Relaxed point defects in ZrGeO4 (I41/a)

Each is one defect in a periodic cell, named by the atoms that it adds and removes. Nearby atoms may have rearranged, and its site needn't be the most stable one. Unless it was free, the lattice is the bulk crystal's, which may come from another functional.

Zr in place of one O atom (Ge16O63Zr17, charge +4), loosely relaxed in r2SCAN:
96
Lattice="-9.7448 0 0 0 -9.7448 0 -4.8724 -4.8724 10.5954" pbc="T T T"
O -6.05 -6.974 0.449
O -1.181 -6.893 0.412
O -8.589 -5.227 0.379
O -3.737 -5.25 0.406
O -5.95 -2.062 0.449
O -1.135 -2.057 0.402
O -3.701 -0.326 0.432
O -8.71 -0.316 0.496
Ge -7.242 -1.088 1.135
Zr -9.82 -8.414 1.191
Zr -4.888 -8.514 1.251
Ge -7.334 -6.078 1.319
Ge -2.476 -6.053 1.339
Zr -9.771 -3.674 1.251
Zr -4.846 -3.657 1.311
Ge -2.404 -1.199 1.315
O -3.238 -7.465 2.121
O -6.56 -9.574 2.212
O -1.558 -9.615 2.184
O -8.132 -7.438 2.2
O -6.441 -4.796 2.175
O -1.521 -4.843 2.208
O -3.231 -2.505 2.197
O -8.144 -2.329 2.181
O -4.201 -9.796 3.011
O -8.815 -4.787 2.997
O -3.92 -4.786 3.034
O -10.499 -2.605 3.025
O -5.466 -7.295 3.146
O -5.711 -2.603 3.084
O -10.52 -7.428 3.217
Ge -9.209 -11.154 3.425
Zr -2.874 -8.622 3.886
Zr -6.906 -8.341 3.947
Zr -2.359 -3.579 3.93
Ge -4.967 -11.072 4.042
Ge -9.677 -5.938 4.008
Zr -7.232 -3.726 3.961
Ge -4.693 -5.915 4.136
Zr -9.856 -8.82 4.598
O -8.386 -11.952 4.828
O -11.339 -10.054 4.769
O -6.28 -10.144 4.81
O -8.44 -7.047 4.77
O -6.195 -5.296 4.845
O -3.62 -11.866 4.864
O -3.45 -6.942 4.882
O -11.056 -5.25 4.859
O -3.77 -9.406 5.701
O -8.552 -4.641 5.656
O -3.671 -4.622 5.652
O -11.109 -2.822 5.739
O -6.149 -2.827 5.724
O -6.093 -7.66 5.773
O -8.503 -9.33 5.935
O -10.854 -7.726 5.983
Zr -12.25 -10.982 6.585
Zr -7.349 -11.023 6.591
Zr -7.263 -6.062 6.648
Ge -9.771 -3.667 6.569
Ge -4.852 -3.674 6.602
Zr -12.118 -6.103 6.65
Ge -4.886 -8.53 6.789
Ge -9.742 -8.514 7.346
O -8.912 -12.126 7.457
O -4.047 -12.123 7.498
O -10.669 -9.998 7.517
O -5.839 -9.84 7.524
O -3.938 -7.222 7.534
O -10.592 -4.938 7.538
O -5.705 -4.949 7.505
O -8.8 -7.061 7.591
O -13.134 -9.75 8.325
O -11.376 -12.132 8.398
O -6.542 -12.025 8.389
O -8.393 -9.591 8.385
O -11.12 -7.446 8.408
O -6.374 -7.273 8.359
O -13.006 -4.996 8.381
O -8.122 -4.912 8.36
Zr -4.912 -10.955 9.229
Ge -12.227 -13.406 9.257
Ge -7.327 -13.362 9.253
Zr -9.825 -11.032 9.289
Ge -12.211 -8.585 9.32
Ge -7.3 -8.472 9.307
Zr -4.878 -6.064 9.266
Zr -9.667 -6.011 9.31
O -6.024 -14.205 10.117
O -8.692 -12.594 10.107
O -13.53 -12.538 10.109
O -6.021 -9.368 10.139
O -11.032 -14.336 10.232
O -10.897 -9.427 10.164
O -13.403 -7.599 10.182
O -8.585 -7.62 10.183

Zr in place of one O atom (Ge16O63Zr17, charge +6), loosely relaxed in r2SCAN:
96
Lattice="-9.7448 0 0 0 -9.7448 0 -4.8724 -4.8724 10.5954" pbc="T T T"
O -1.253 -6.729 0.338
O -5.973 -6.917 0.435
O -8.548 -5.223 0.353
O -3.742 -5.204 0.383
O -3.658 -0.292 0.352
O -5.817 -2.004 0.52
O -8.904 -0.31 0.632
O -0.995 -1.995 0.824
Ge -7.31 -1.166 0.919
Zr -9.856 -8.155 1.145
Zr -4.749 -8.415 1.235
Ge -7.281 -6.075 1.306
Zr -9.748 -3.838 1.273
Zr -4.845 -3.656 1.341
Ge -2.542 -5.984 1.397
Ge -2.53 -1.181 1.405
O -8.182 -2.555 1.985
O -3.141 -7.49 2.13
O -1.417 -9.677 2.245
O -8.126 -7.4 2.151
O -6.422 -4.797 2.195
O -1.552 -4.797 2.24
O -3.236 -2.568 2.256
O -7.406 -9.926 2.554
Zr -9.431 -10.844 2.678
O -3.958 -9.781 2.937
O -5.624 -7.479 3.047
O -3.926 -4.965 2.998
O -8.847 -4.845 3.023
O -10.465 -7.449 3.11
O -5.675 -2.561 3.106
O -10.469 -2.639 3.476
Zr -7.24 -3.696 3.904
Ge -4.795 -11.011 3.96
Zr -2.342 -8.556 4.015
Zr -7.207 -8.426 4.013
Ge -9.704 -6.066 4.003
Ge -4.839 -6.144 3.981
Zr -2.469 -3.746 4.014
O -8.271 -11.593 4.499
O -3.553 -7.022 4.841
O -8.384 -6.914 4.844
O -6.126 -5.242 4.81
O -3.504 -11.821 4.891
O -10.857 -10.196 4.869
O -5.982 -10.016 4.856
O -11.052 -5.298 4.866
Ge -9.871 -11.625 5.231
O -8.433 -9.352 5.654
O -3.494 -9.381 5.72
O -11.012 -7.701 5.732
O -6.116 -7.617 5.719
O -3.603 -4.552 5.726
O -8.488 -4.492 5.657
O -6.166 -2.784 5.692
O -11.058 -2.987 5.951
Zr -7.132 -10.84 6.522
Ge -4.788 -8.472 6.541
Ge -9.701 -8.52 6.63
Zr -12.177 -6.127 6.641
Zr -7.269 -6.069 6.574
Ge -4.884 -3.651 6.581
Zr -12.287 -10.941 6.717
Ge -9.569 -3.89 6.94
O -9.005 -11.889 6.993
O -4.067 -12.089 7.505
O -10.615 -9.808 7.493
O -5.689 -9.701 7.481
O -8.871 -7.178 7.488
O -4.018 -7.208 7.518
O -5.781 -4.877 7.506
O -10.699 -4.993 7.683
O -8.33 -4.676 8.223
O -6.555 -11.974 8.314
O -8.167 -9.749 8.306
O -13.044 -9.776 8.383
O -11.275 -7.236 8.381
O -6.524 -7.06 8.44
O -13.096 -4.925 8.44
O -11.279 -12.123 8.452
Ge -7.319 -13.293 9.216
Zr -4.918 -10.876 9.192
Ge -12.18 -8.487 9.247
Ge -7.306 -8.48 9.197
Ge -12.218 -13.374 9.283
Zr -9.785 -10.823 9.255
Zr -9.714 -6.163 9.287
Zr -4.927 -6.005 9.263
O -8.716 -12.525 10.028
O -6.085 -14.152 10.125
O -13.537 -12.479 10.098
O -5.922 -9.199 10.068
O -10.888 -9.313 10.162
O -8.53 -7.641 10.182
O -13.277 -7.409 10.171
O -11.199 -14.38 10.427

Zr in place of one O atom (Ge16O63Zr17, charge -2), loosely relaxed in r2SCAN:
96
Lattice="-9.7448 0 0 0 -9.7448 0 -4.8724 -4.8724 10.5954" pbc="T T T"
O -1.033 -2.201 0.315
O -3.887 -0.342 0.35
O -5.987 -6.966 0.361
O -3.718 -5.27 0.407
O -8.598 -5.234 0.421
O -5.966 -2.117 0.408
O -1.153 -6.915 0.452
O -8.714 -0.32 0.548
Ge -7.276 -1.176 1.123
Zr -4.865 -8.544 1.238
Ge -7.248 -6.068 1.251
Zr -9.77 -3.674 1.255
Zr -4.806 -3.661 1.306
Zr -9.683 -8.343 1.4
Ge -2.441 -6.076 1.353
Ge -2.324 -1.118 1.433
O -6.46 -9.721 2.174
O -8.009 -7.388 2.156
O -3.237 -7.426 2.176
O -6.4 -4.809 2.174
O -1.585 -4.757 2.156
O -3.345 -2.569 2.238
O -8.173 -2.358 2.207
O -1.242 -9.238 2.701
O -4.021 -9.694 2.998
O -5.621 -7.34 2.981
O -10.547 -2.612 3.03
O -5.71 -2.604 3.042
O -3.974 -4.813 3.054
O -8.798 -4.702 3.058
O -10.399 -7.1 3.202
Ge -9.299 -11.124 3.541
Ge -4.788 -11.065 3.838
Zr -7.019 -8.597 3.927
Ge -4.918 -6.02 3.909
Zr -2.411 -3.588 3.941
Zr -7.208 -3.687 3.96
Zr -2.716 -8.47 4.079
Ge -9.601 -5.817 4.164
Zr -9.759 -8.789 4.484
O -3.593 -11.855 4.848
O -6.039 -10.275 4.776
O -6.235 -5.291 4.833
O -8.381 -2.292 4.84
O -8.412 -7.009 4.869
O -3.741 -6.846 4.905
O -11.09 -5.14 4.868
O -11.345 -10.048 5.016
O -8.118 -9.505 5.537
O -11.311 -7.552 5.685
O -8.629 -4.679 5.687
O -3.614 -4.47 5.738
O -11.086 -2.779 5.736
O -3.751 -9.36 5.767
O -6.159 -7.687 5.77
O -6.195 -2.928 5.771
Zr -7.309 -11.019 6.522
Zr -12.229 -10.943 6.602
Zr -7.31 -6.141 6.648
Zr -12.272 -6.036 6.583
Ge -9.817 -3.655 6.607
Ge -4.887 -3.686 6.677
Ge -4.939 -8.517 6.757
Ge -9.969 -8.424 7.01
O -8.913 -12.112 7.439
O -4.062 -12.121 7.525
O -5.802 -9.877 7.508
O -10.642 -4.952 7.532
O -5.723 -5.012 7.521
O -4.01 -7.234 7.574
O -8.849 -7.07 7.618
O -10.776 -9.937 7.708
O -8.264 -9.767 8.316
O -11.2 -7.412 8.298
O -11.334 -12.184 8.362
O -6.484 -12.116 8.408
O -13.161 -9.783 8.394
O -6.43 -7.309 8.351
O -13.073 -4.988 8.421
O -8.138 -4.893 8.357
Ge -12.238 -13.406 9.243
Zr -9.773 -11.003 9.242
Ge -7.333 -8.562 9.25
Ge -7.293 -13.409 9.304
Zr -4.916 -10.992 9.254
Ge -12.162 -8.596 9.264
Zr -4.914 -6.117 9.33
Zr -9.692 -6.036 9.293
O -8.63 -12.571 10.119
O -13.488 -12.514 10.125
O -6.031 -9.427 10.104
O -8.598 -7.696 10.143
O -11.071 -14.337 10.208
O -6.02 -14.25 10.202
O -10.91 -9.443 10.194
O -13.293 -7.589 10.194

Zr in place of one O atom (Ge16O63Zr17, charge -4), loosely relaxed in r2SCAN:
96
Lattice="-9.7448 0 0 0 -9.7448 0 -4.8724 -4.8724 10.5954" pbc="T T T"
O -8.606 -5.093 0.294
O -1.021 -2.147 0.322
O -3.927 -0.308 0.331
O -6.023 -6.954 0.409
O -1.191 -6.833 0.395
O -3.752 -5.243 0.422
O -6 -2.133 0.403
O -8.702 -0.297 0.459
Ge -7.268 -1.12 1.113
Zr -9.734 -8.323 1.248
Zr -9.77 -3.639 1.214
Zr -4.887 -8.501 1.26
Zr -4.901 -3.701 1.316
Ge -7.499 -6.196 1.448
Ge -2.459 -6.033 1.353
Ge -2.396 -1.103 1.417
O -6.478 -4.773 2.126
O -1.648 -4.667 2.116
O -6.277 -9.881 2.238
O -3.301 -7.344 2.19
O -8.206 -2.311 2.182
O -3.48 -2.505 2.292
O -1.246 -9.182 2.527
O -8.312 -8.557 2.602
O -3.962 -9.631 3.004
O -5.737 -7.389 3.032
O -10.442 -6.968 3.113
O -4.028 -4.822 3.072
O -8.858 -4.641 3.073
O -10.603 -2.604 3.052
O -5.751 -2.635 3.072
Ge -9.322 -11.194 3.58
Ge -4.722 -11.074 3.702
Ge -4.914 -6.095 3.908
Zr -2.455 -3.589 3.95
Zr -7.189 -3.737 3.951
Zr -6.962 -8.763 4.098
Zr -2.555 -8.413 4.052
Zr -9.689 -8.712 4.246
Ge -9.622 -5.785 4.194
O -3.57 -11.82 4.824
O -5.936 -10.377 4.828
O -8.405 -6.988 4.842
O -6.228 -5.335 4.825
O -3.699 -6.847 4.911
O -11.107 -5.094 4.87
O -8.365 -2.332 4.856
O -11.209 -10.043 4.97
O -11.151 -7.465 5.632
O -8.12 -9.574 5.667
O -8.652 -4.696 5.698
O -11.063 -2.768 5.74
O -3.649 -9.318 5.762
O -6.119 -7.704 5.801
O -3.577 -4.462 5.752
O -6.19 -3.01 5.792
Zr -7.25 -11.094 6.553
Zr -12.179 -10.904 6.551
Zr -12.209 -6.082 6.584
Ge -9.816 -3.645 6.635
Zr -7.295 -6.124 6.665
Ge -4.831 -3.682 6.708
Ge -4.858 -8.528 6.758
Ge -9.761 -8.572 6.938
O -8.877 -12.135 7.468
O -4.05 -12.044 7.484
O -5.782 -9.849 7.509
O -10.632 -4.951 7.545
O -5.719 -4.997 7.525
O -4.018 -7.184 7.559
O -8.798 -7.043 7.642
O -10.746 -10.026 7.688
O -13.138 -9.694 8.333
O -11.256 -7.318 8.324
O -8.14 -4.859 8.345
O -11.308 -12.241 8.365
O -6.446 -12.097 8.406
O -8.259 -9.784 8.366
O -6.427 -7.278 8.365
O -13.108 -4.917 8.384
Zr -4.885 -10.886 9.241
Ge -7.365 -8.52 9.245
Ge -12.243 -13.404 9.266
Ge -7.311 -13.366 9.283
Zr -9.826 -11.004 9.292
Ge -12.159 -8.54 9.28
Zr -9.707 -6.056 9.28
Zr -4.909 -6.096 9.313
O -13.512 -12.468 10.069
O -8.619 -12.54 10.14
O -10.857 -9.378 10.131
O -6.056 -9.365 10.086
O -6.043 -14.22 10.182
O -8.587 -7.652 10.179
O -13.317 -7.533 10.168
O -11.126 -14.358 10.264

Zr in place of one O atom (Ge16O63Zr17, charge +3, atomic moments summing to 0.7 μB), loosely relaxed in r2SCAN:
96
Lattice="-9.7448 0 0 0 -9.7448 0 -4.8724 -4.8724 10.5954" pbc="T T T"
O -6.027 -6.96 0.419
O -1.169 -6.902 0.4
O -8.583 -5.215 0.372
O -3.728 -5.244 0.418
O -5.959 -2.055 0.447
O -1.11 -2.045 0.434
O -8.677 -0.316 0.489
O -3.679 -0.328 0.46
Zr -9.76 -8.396 1.192
Ge -7.264 -1.134 1.183
Zr -4.896 -8.519 1.261
Ge -2.471 -6.086 1.329
Ge -7.296 -6.048 1.287
Zr -9.782 -3.693 1.26
Zr -4.828 -3.639 1.313
Ge -2.374 -1.182 1.347
O -3.25 -7.467 2.143
O -6.56 -9.586 2.19
O -1.502 -9.608 2.228
O -8.127 -7.372 2.157
O -1.529 -4.875 2.217
O -6.43 -4.77 2.168
O -3.219 -2.499 2.206
O -8.169 -2.359 2.209
O -4.204 -9.783 3.038
O -8.815 -4.78 3.016
O -10.518 -2.676 3.045
O -5.539 -7.286 3.072
O -3.943 -4.774 3.051
O -5.718 -2.58 3.081
O -10.544 -7.401 3.158
Ge -9.257 -11.219 3.491
Zr -2.884 -8.619 3.948
Zr -6.988 -8.378 3.943
Ge -9.703 -5.967 3.964
Zr -7.221 -3.734 3.976
Zr -2.384 -3.598 3.959
Ge -4.977 -11.062 4.065
Ge -4.751 -5.971 4.051
Zr -9.827 -8.872 4.445
O -6.312 -10.16 4.82
O -11.405 -10.054 4.799
O -8.467 -7.024 4.773
O -3.633 -11.87 4.875
O -3.502 -6.921 4.88
O -6.17 -5.286 4.854
O -11.033 -5.24 4.866
O -8.376 -2.252 4.867
O -3.83 -9.407 5.713
O -8.502 -4.615 5.703
O -3.61 -4.587 5.697
O -11.093 -2.805 5.739
O -6.128 -2.819 5.729
O -6.139 -7.656 5.774
O -8.555 -9.343 5.912
O -10.884 -7.731 5.918
Zr -12.246 -10.959 6.583
Zr -7.356 -11.02 6.604
Zr -12.111 -6.106 6.638
Zr -7.27 -6.056 6.647
Ge -9.763 -3.66 6.567
Ge -4.834 -3.672 6.608
Ge -4.93 -8.503 6.791
Ge -9.763 -8.505 7.224
O -8.912 -12.127 7.476
O -4.046 -12.108 7.505
O -10.671 -9.978 7.533
O -5.847 -9.833 7.538
O -3.947 -7.218 7.531
O -10.579 -4.941 7.528
O -5.697 -4.946 7.51
O -8.8 -7.084 7.585
O -13.125 -9.748 8.331
O -11.367 -12.12 8.385
O -6.532 -12.036 8.39
O -8.371 -9.621 8.368
O -11.134 -7.424 8.382
O -6.367 -7.278 8.37
O -12.99 -5.003 8.397
O -8.11 -4.931 8.393
Ge -12.198 -13.406 9.249
Zr -4.901 -10.954 9.225
Ge -7.313 -13.367 9.271
Zr -9.809 -11.021 9.281
Ge -12.199 -8.571 9.307
Ge -7.309 -8.491 9.289
Zr -4.866 -6.062 9.274
Zr -9.666 -6.022 9.308
O -6.007 -14.21 10.131
O -8.66 -12.576 10.125
O -13.507 -12.535 10.095
O -6.023 -9.363 10.144
O -10.967 -14.303 10.2
O -10.895 -9.416 10.167
O -13.394 -7.598 10.187
O -8.58 -7.627 10.179

Zr in place of one O atom (Ge16O63Zr17, charge +1, atomic moments summing to 0.7 μB), loosely relaxed in r2SCAN:
96
Lattice="-9.7448 0 0 0 -9.7448 0 -4.8724 -4.8724 10.5954" pbc="T T T"
O -6.01 -6.947 0.422
O -1.214 -6.886 0.353
O -8.604 -5.244 0.422
O -3.726 -5.241 0.439
O -5.956 -2.061 0.446
O -1.104 -2.014 0.486
O -8.65 -0.316 0.468
O -3.678 -0.335 0.464
Zr -9.747 -8.371 1.171
Ge -7.27 -1.154 1.192
Zr -4.88 -8.519 1.3
Ge -7.294 -6.078 1.32
Zr -9.779 -3.686 1.278
Zr -4.822 -3.642 1.319
Ge -2.455 -6.091 1.362
Ge -2.376 -1.145 1.393
O -6.509 -9.654 2.209
O -8.104 -7.424 2.166
O -3.309 -7.41 2.186
O -6.421 -4.776 2.176
O -1.588 -4.78 2.175
O -3.242 -2.467 2.226
O -8.158 -2.383 2.212
O -1.517 -9.557 2.27
O -10.604 -7.183 3.015
O -8.808 -4.756 3.034
O -4.115 -9.732 3.058
O -5.648 -7.314 3.056
O -3.975 -4.763 3.092
O -10.512 -2.682 3.076
O -5.707 -2.569 3.086
Ge -9.252 -11.211 3.524
Ge -4.904 -11.024 3.996
Zr -7.071 -8.502 3.988
Ge -4.804 -6.041 3.978
Ge -9.7 -5.93 3.991
Zr -7.194 -3.733 3.994
Zr -2.395 -3.592 3.983
Zr -9.844 -8.839 4.089
Zr -2.709 -8.569 4.064
O -6.245 -10.212 4.849
O -8.51 -7.052 4.763
O -3.645 -11.877 4.888
O -11.323 -10.145 4.886
O -3.587 -6.898 4.93
O -6.171 -5.318 4.861
O -11.064 -5.23 4.865
O -8.367 -2.272 4.881
O -8.531 -4.66 5.699
O -8.588 -9.403 5.817
O -3.772 -9.402 5.755
O -10.95 -7.721 5.794
O -6.19 -7.705 5.807
O -3.562 -4.531 5.764
O -6.169 -2.886 5.771
O -11.084 -2.831 5.756
Zr -7.35 -11.024 6.606
Zr -12.194 -10.946 6.575
Zr -12.154 -6.091 6.64
Ge -9.759 -3.672 6.578
Ge -4.832 -3.664 6.645
Zr -7.271 -6.084 6.651
Ge -4.917 -8.515 6.769
Ge -9.752 -8.53 6.933
O -8.906 -12.137 7.479
O -4.041 -12.086 7.514
O -5.815 -9.84 7.536
O -5.697 -4.972 7.512
O -10.587 -4.95 7.53
O -10.662 -9.88 7.586
O -8.837 -7.165 7.556
O -3.991 -7.218 7.555
O -11.332 -12.103 8.383
O -6.503 -12.077 8.372
O -13.1 -9.755 8.368
O -8.257 -9.748 8.369
O -11.238 -7.302 8.377
O -6.42 -7.247 8.404
O -13.011 -4.976 8.408
O -8.134 -4.947 8.384
Ge -12.17 -13.393 9.242
Zr -4.893 -10.944 9.228
Ge -7.325 -13.376 9.265
Zr -9.781 -10.983 9.291
Ge -12.178 -8.535 9.285
Ge -7.319 -8.525 9.273
Zr -9.698 -6.06 9.292
Zr -4.872 -6.071 9.295
O -6.023 -14.226 10.128
O -8.657 -12.576 10.128
O -13.472 -12.515 10.085
O -5.988 -9.326 10.132
O -10.938 -14.29 10.187
O -10.886 -9.381 10.172
O -8.591 -7.658 10.164
O -13.4 -7.612 10.2

Zr in place of one O atom (Ge16O63Zr17, charge +5, atomic moments summing to 0.5 μB), loosely relaxed in r2SCAN:
96
Lattice="-9.7448 0 0 0 -9.7448 0 -4.8724 -4.8724 10.5954" pbc="T T T"
O -1.275 -6.883 0.32
O -6.022 -6.947 0.439
O -8.57 -5.298 0.412
O -3.76 -5.22 0.411
O -5.93 -2.113 0.365
O -3.76 -0.297 0.377
O -1.008 -2.03 0.576
O -8.781 -10.085 0.84
Ge -7.172 -1.12 1.121
Zr -9.81 -8.263 1.21
Ge -2.502 -1.246 1.187
Ge -2.526 -6.086 1.334
Zr -9.753 -3.812 1.278
Zr -4.847 -3.659 1.331
Zr -4.903 -8.499 1.354
Ge -7.278 -6.095 1.377
O -1.504 -9.708 2.119
O -8.12 -2.436 2.105
O -8.137 -7.446 2.181
O -3.273 -7.448 2.186
O -1.588 -4.861 2.171
O -6.447 -4.749 2.191
O -3.28 -2.477 2.214
O -6.473 -9.716 2.3
Zr -9.616 -10.89 2.854
O -8.831 -4.86 3.027
O -3.978 -9.657 3.069
O -10.575 -7.365 3.051
O -5.745 -7.333 3.069
O -3.97 -4.841 3.052
O -10.538 -2.815 3.101
O -5.705 -2.531 3.094
Ge -4.85 -10.955 3.917
Zr -2.387 -8.543 3.947
Zr -2.431 -3.681 3.932
Zr -7.322 -3.614 3.93
Zr -7.269 -8.452 3.983
Ge -9.743 -6.068 3.985
Ge -4.863 -6.072 3.968
O -10.831 -10.166 4.546
O -8.438 -11.542 4.592
O -8.43 -6.926 4.845
O -11.051 -5.22 4.85
O -3.576 -11.817 4.863
O -6.048 -10.032 4.899
O -3.641 -7.004 4.88
O -6.103 -5.158 4.864
Ge -9.719 -10.93 5.749
O -3.461 -9.383 5.744
O -11.033 -7.648 5.673
O -8.452 -4.457 5.659
O -6.211 -2.763 5.723
O -8.593 -9.381 5.844
O -6.201 -7.66 5.755
O -3.529 -4.476 5.753
O -10.854 -2.702 5.835
Ge -4.781 -8.444 6.494
Ge -4.938 -3.713 6.523
Zr -7.034 -10.829 6.648
Zr -12.213 -6.086 6.593
Zr -7.277 -6.046 6.573
Zr -12.428 -11.075 6.672
Ge -9.869 -8.341 6.809
Ge -9.612 -3.784 6.816
O -8.879 -11.884 7.225
O -10.59 -9.992 7.227
O -4.12 -12.186 7.526
O -5.597 -9.705 7.517
O -3.988 -7.231 7.512
O -8.841 -7.102 7.531
O -5.746 -4.941 7.499
O -10.663 -4.996 7.557
O -11.158 -7.464 8.24
O -8.317 -4.661 8.233
O -11.282 -12.188 8.392
O -6.508 -11.99 8.369
O -12.963 -9.903 8.406
O -8.191 -9.73 8.377
O -6.486 -7.126 8.418
O -13.029 -5.038 8.468
Ge -12.209 -13.416 9.264
Ge -7.312 -13.306 9.266
Zr -9.755 -10.939 9.292
Zr -4.873 -10.927 9.263
Ge -12.179 -8.547 9.262
Ge -7.288 -8.486 9.253
Zr -9.719 -6.079 9.277
Zr -4.908 -6.093 9.266
O -6.081 -14.253 10.107
O -13.536 -12.574 10.104
O -8.697 -12.535 10.09
O -10.837 -9.372 10.098
O -5.958 -9.309 10.108
O -13.381 -7.596 10.142
O -8.476 -7.565 10.216
O -11.104 -14.39 10.304

Zr in place of one O atom (Ge16O63Zr17, charge +7, atomic moments summing to 0.9 μB), loosely relaxed in r2SCAN:
96
Lattice="-9.7448 0 0 0 -9.7448 0 -4.8724 -4.8724 10.5954" pbc="T T T"
O -1.311 -6.858 0.281
O -8.575 -5.324 0.414
O -3.771 -5.198 0.391
O -5.867 -2.075 0.407
O -3.761 -0.265 0.355
O -6.039 -6.95 0.468
O -0.975 -2.031 0.601
O -8.816 -10.051 0.975
Zr -9.923 -8.285 1.137
Ge -2.542 -1.305 1.121
Ge -7.241 -1.195 1.07
Zr -4.895 -8.498 1.333
Ge -2.559 -6.072 1.316
Zr -9.764 -3.856 1.272
Zr -4.861 -3.66 1.335
Ge -7.294 -6.1 1.401
O -1.559 -9.735 2.097
O -8.145 -2.477 2.11
O -8.106 -7.54 2.212
O -3.252 -7.457 2.173
O -1.585 -4.902 2.179
O -6.452 -4.756 2.207
O -3.281 -2.484 2.233
O -6.595 -9.71 2.319
Zr -9.702 -10.95 2.85
O -10.483 -7.46 3.047
O -8.812 -4.957 3.006
O -3.975 -4.839 3.042
O -4.041 -9.648 3.058
O -5.71 -7.337 3.104
O -10.508 -2.889 3.095
O -5.732 -2.491 3.086
Ge -4.828 -10.973 3.942
Zr -2.405 -8.552 3.939
Zr -2.443 -3.705 3.937
Zr -7.332 -3.619 3.928
Ge -9.742 -6.118 4.014
Ge -4.84 -6.053 4
Zr -7.146 -8.412 4.085
O -10.797 -10.149 4.506
O -8.444 -11.504 4.557
O -11.037 -5.229 4.847
O -3.558 -11.824 4.873
O -6.039 -10.038 4.905
O -3.601 -6.991 4.874
O -8.385 -6.936 4.854
O -6.105 -5.154 4.867
O -8.466 -4.452 5.634
Ge -9.715 -10.914 5.746
O -3.452 -9.389 5.73
O -10.999 -7.636 5.651
O -3.533 -4.484 5.741
O -6.204 -2.763 5.708
O -8.579 -9.365 5.827
O -6.133 -7.638 5.759
O -10.857 -2.686 5.825
Ge -4.745 -8.461 6.536
Ge -4.931 -3.707 6.523
Zr -12.197 -6.084 6.596
Zr -7.272 -6.02 6.588
Zr -12.419 -11.081 6.691
Zr -7.04 -10.845 6.652
Ge -9.851 -8.33 6.811
Ge -9.621 -3.774 6.795
O -8.886 -11.878 7.214
O -10.589 -9.981 7.209
O -4.125 -12.181 7.531
O -5.609 -9.708 7.514
O -3.954 -7.248 7.543
O -8.826 -7.088 7.536
O -5.737 -4.938 7.497
O -10.672 -4.965 7.568
O -11.133 -7.449 8.229
O -8.316 -4.655 8.213
O -11.312 -12.161 8.41
O -6.516 -11.991 8.358
O -12.978 -9.862 8.406
O -8.211 -9.705 8.371
O -6.467 -7.13 8.394
O -13.044 -5.026 8.459
Zr -4.875 -10.925 9.25
Ge -12.17 -8.515 9.248
Ge -7.284 -8.477 9.239
Zr -4.917 -6.09 9.244
Ge -12.227 -13.412 9.266
Ge -7.34 -13.293 9.253
Zr -9.777 -10.918 9.287
Zr -9.723 -6.054 9.269
O -6.1 -14.247 10.09
O -13.563 -12.589 10.121
O -8.723 -12.523 10.084
O -10.844 -9.347 10.104
O -5.933 -9.284 10.088
O -13.275 -7.481 10.185
O -8.405 -7.51 10.246
O -11.156 -14.403 10.327

Zr in place of one O atom (Ge16O63Zr17, charge -1, atomic moments summing to 0.7 μB), loosely relaxed in r2SCAN:
96
Lattice="-9.7448 0 0 0 -9.7448 0 -4.8724 -4.8724 10.5954" pbc="T T T"
O -1.048 -2.197 0.315
O -3.898 -0.347 0.35
O -6.012 -6.979 0.382
O -1.185 -6.9 0.435
O -8.607 -5.254 0.437
O -3.73 -5.268 0.4
O -5.975 -2.119 0.406
O -8.746 -0.31 0.569
Ge -7.279 -1.154 1.099
Zr -4.869 -8.553 1.238
Zr -9.772 -3.671 1.248
Zr -9.757 -8.322 1.344
Ge -7.279 -6.102 1.284
Zr -4.826 -3.668 1.301
Ge -2.463 -6.056 1.36
Ge -2.339 -1.132 1.426
O -6.471 -9.728 2.197
O -8.044 -7.456 2.162
O -3.236 -7.427 2.172
O -6.407 -4.844 2.191
O -1.581 -4.753 2.155
O -3.352 -2.574 2.228
O -8.163 -2.353 2.194
O -10.952 -9.226 2.693
O -4.018 -9.686 2.999
O -5.618 -7.351 3.008
O -3.969 -4.819 3.043
O -10.545 -2.597 3.03
O -5.709 -2.615 3.049
O -8.798 -4.699 3.056
O -10.393 -7.094 3.218
Ge -9.269 -11.14 3.502
Ge -4.774 -11.073 3.824
Ge -4.911 -6.01 3.917
Zr -2.409 -3.588 3.939
Zr -6.96 -8.606 3.968
Zr -7.208 -3.691 3.964
Zr -2.695 -8.46 4.058
Ge -9.6 -5.799 4.175
Zr -9.734 -8.767 4.52
O -3.567 -11.837 4.837
O -6.007 -10.272 4.789
O -6.236 -5.296 4.843
O -8.384 -2.275 4.835
O -8.41 -7.009 4.876
O -3.724 -6.848 4.893
O -11.093 -5.133 4.873
O -11.262 -10.051 5.003
O -8.102 -9.492 5.539
O -11.292 -7.55 5.673
O -8.631 -4.678 5.685
O -3.621 -4.471 5.728
O -11.087 -2.784 5.743
O -3.699 -9.357 5.763
O -6.125 -7.692 5.764
O -6.196 -2.925 5.771
Zr -7.31 -11.027 6.532
Zr -12.211 -10.951 6.6
Zr -12.268 -6.036 6.579
Ge -9.819 -3.659 6.615
Zr -7.302 -6.141 6.657
Ge -4.885 -3.684 6.677
Ge -4.904 -8.53 6.755
Ge -9.96 -8.431 7.04
O -8.913 -12.115 7.443
O -4.058 -12.112 7.511
O -5.796 -9.876 7.496
O -10.647 -4.953 7.54
O -5.726 -5.004 7.525
O -4.005 -7.23 7.571
O -8.848 -7.072 7.617
O -10.773 -9.944 7.704
O -8.272 -9.758 8.309
O -11.195 -7.424 8.293
O -6.432 -7.303 8.348
O -11.337 -12.186 8.373
O -6.488 -12.108 8.4
O -13.162 -9.774 8.39
O -13.079 -4.988 8.42
O -8.142 -4.896 8.351
Ge -12.248 -13.407 9.246
Zr -4.917 -10.978 9.24
Ge -7.338 -8.555 9.248
Ge -7.31 -13.4 9.289
Zr -9.784 -11.001 9.252
Ge -12.166 -8.593 9.269
Zr -4.924 -6.115 9.327
Zr -9.696 -6.04 9.293
O -8.649 -12.575 10.116
O -13.509 -12.512 10.11
O -6.032 -9.42 10.097
O -8.607 -7.697 10.143
O -11.103 -14.354 10.229
O -6.036 -14.232 10.2
O -10.918 -9.444 10.196
O -13.301 -7.584 10.193
